Relaxed structures: Fm-3m Al(100) on P63mc MoN(10-10)

4 cells of Al(100) on 1 of MoN(10-10), with [01-1] along [0001]; the film is strained by +1.9% and +0.2% in the plane and −1.0% along its normal. The learned potential PET-MAD placed the film on the substrate, for up to three pairs of terminations. DFT then relaxed up to 6 Å on each side of the interface, with the rest of the substrate held and the rest of the film rigid, and the same atoms of each slab alone.

The interface (Al24Mo24N24), relaxed in r2SCAN+rVV10:
72
Lattice="5.6371 0 0 0 5.7333 0 0 0 38.4" pbc="T T F"
N 4.214 1.425 6.58
N 4.211 4.296 6.581
Mo 5.54 2.867 7.316
Mo 2.943 5.731 7.283
Mo 2.887 2.859 7.366
Mo 5.578 5.729 7.367
N 1.404 1.426 7.797
N 1.407 4.297 7.794
N 4.276 2.859 8.897
N 4.151 5.726 8.884
Mo 0.027 1.347 9.619
Mo 0.027 4.372 9.617
Mo 2.785 1.515 9.678
Mo 2.787 4.21 9.679
N 1.301 2.862 10.49
N 1.45 5.728 10.491
N 4.258 1.433 11.307
N 4.256 4.3 11.307
Mo 2.828 2.867 12.029
Mo 2.793 0 12.162
Mo 5.612 0 12.162
Mo 0.01 2.867 12.296
N 1.456 1.432 12.989
N 1.456 4.301 12.989
N 4.275 0 13.816
N 4.097 2.867 13.818
Mo 0.01 1.549 14.578
Mo 0.01 4.184 14.578
Mo 2.828 1.318 14.712
Mo 2.828 4.416 14.712
N 1.281 0 15.482
N 1.461 2.866 15.477
N 4.279 1.44 16.295
N 4.274 4.294 16.295
Mo 2.837 0.004 17.021
Mo 2.789 2.862 17.113
Mo 5.617 2.872 17.16
Mo 0.016 5.729 17.251
N 1.444 1.425 17.955
N 1.449 4.309 17.955
N 4.118 0 18.757
N 4.3 2.867 18.785
Mo 5.604 1.319 19.503
Mo 5.605 4.414 19.504
Mo 2.841 1.602 19.576
Mo 2.841 4.13 19.577
N 1.477 0.001 20.499
N 1.291 2.868 20.512
Al 1.393 1.43 21.867
Al 1.395 4.307 21.868
Al 4.212 1.44 21.962
Al 4.212 4.305 21.962
Al 0.006 0.005 23.877
Al 2.811 0.005 23.879
Al 2.788 2.872 23.881
Al 5.616 2.872 23.874
Al 1.398 1.441 25.893
Al 4.219 1.441 25.886
Al 1.398 4.304 25.893
Al 4.218 4.305 25.886
Al 2.807 0.007 27.887
Al 5.626 0.007 27.887
Al 2.807 2.874 27.887
Al 5.626 2.874 27.887
Al 1.395 1.44 29.884
Al 4.214 1.44 29.884
Al 1.395 4.307 29.884
Al 4.214 4.307 29.884
Al 2.804 0.005 31.897
Al 5.623 0.005 31.897
Al 2.804 2.871 31.897
Al 5.623 2.871 31.897

The strained slab of Fm-3m Al(100) alone (Al24), relaxed in r2SCAN+rVV10:
24
Lattice="5.6371 0 0 0 5.7333 0 0 0 23.04" pbc="T T F"
Al 1.398 1.488 6.388
Al 4.217 1.488 6.388
Al 1.398 4.355 6.388
Al 4.217 4.355 6.388
Al 2.808 0.055 8.4
Al 5.626 0.055 8.4
Al 2.808 2.921 8.4
Al 5.626 2.921 8.4
Al 1.399 1.488 10.468
Al 4.218 1.488 10.468
Al 1.399 4.355 10.468
Al 4.218 4.355 10.468
Al 2.809 0.055 12.522
Al 5.627 0.055 12.522
Al 2.809 2.922 12.522
Al 5.627 2.922 12.522
Al 1.397 1.488 14.519
Al 4.215 1.488 14.519
Al 1.397 4.355 14.519
Al 4.215 4.355 14.519
Al 2.805 0.052 16.532
Al 5.624 0.052 16.532
Al 2.805 2.919 16.532
Al 5.624 2.919 16.532

The interface (Al24Mo24N24), relaxed in r2SCAN+rVV10:
72
Lattice="5.6371 0 0 0 5.7333 0 0 0 38.4" pbc="T T F"
N 4.26 2.861 6.59
N 4.222 5.728 6.579
Mo 5.546 1.385 7.331
Mo 2.896 1.468 7.343
Mo 2.896 4.26 7.343
Mo 5.545 4.346 7.33
N 1.39 2.864 7.807
N 1.437 5.729 7.812
N 4.235 1.429 8.894
N 4.244 4.292 8.893
Mo 0.046 0.001 9.625
Mo 2.782 2.87 9.591
Mo 2.799 5.723 9.628
Mo 0.021 2.856 9.707
N 1.449 1.425 10.497
N 1.438 4.301 10.498
N 4.111 2.866 11.32
N 4.286 5.732 11.307
Mo 0.01 1.549 12.102
Mo 0.01 4.184 12.102
Mo 2.828 1.318 12.236
Mo 2.828 4.416 12.236
N 1.278 0 12.997
N 1.456 2.867 12.998
N 4.275 1.435 13.825
N 4.275 4.299 13.825
Mo 2.828 0 14.518
Mo 2.793 2.867 14.652
Mo 5.612 2.867 14.652
Mo 0.01 0 14.785
N 1.469 1.433 15.488
N 1.445 4.292 15.48
N 4.251 2.864 16.305
N 4.105 5.725 16.303
Mo 0 1.329 17.06
Mo 0.019 4.387 17.083
Mo 2.822 1.519 17.223
Mo 2.828 4.203 17.209
N 1.432 0.005 17.949
N 1.305 2.845 17.958
N 4.332 1.448 18.777
N 4.18 4.308 18.794
Mo 2.86 0.115 19.501
Mo 2.85 2.78 19.504
Mo 5.621 3.046 19.61
Mo 5.634 5.588 19.565
N 1.369 1.433 20.503
N 1.526 4.303 20.52
Al 1.46 0.01 21.868
Al 1.414 2.862 21.878
Al 4.251 2.853 21.973
Al 4.264 5.717 21.966
Al 0.024 1.428 23.887
Al 2.829 1.431 23.882
Al 0.044 4.296 23.889
Al 2.848 4.295 23.881
Al 1.436 2.864 25.904
Al 4.255 2.865 25.894
Al 1.435 5.728 25.901
Al 4.25 5.731 25.892
Al 0.026 1.432 27.898
Al 2.844 1.432 27.898
Al 0.026 4.298 27.898
Al 2.844 4.298 27.898
Al 1.432 2.865 29.894
Al 4.251 2.865 29.894
Al 1.432 5.731 29.894
Al 4.251 5.731 29.894
Al 0.022 1.429 31.907
Al 2.841 1.429 31.907
Al 0.022 4.296 31.907
Al 2.841 4.296 31.907
